Relaxed crystal structures

Nd5CuBi3 (P63/mcm), relaxed in r2SCAN+rVV10:
{"group": "P6_3/mcm", "cell": {"a": 9.576, "c": 6.557}, "sites": [["Nd", "4d", "1/3", "2/3", 0], ["Nd", "6g", 0.2562, 0, 0.25], ["Cu", "2b", 0, 0, 0], ["Bi", "6g", 0.6162, 0, 0.25]]}

Zr6CuBi2 (P-62m), relaxed in r2SCAN+rVV10:
{"group": "P-62m", "cell": {"a": 7.805, "c": 3.797}, "sites": [["Zr", "3f", 0.3964, 0, 0], ["Zr", "3g", 0.7625, 0, 0.5], ["Cu", "1a", 0, 0, 0], ["Bi", "2d", "1/3", "2/3", 0.5]]}
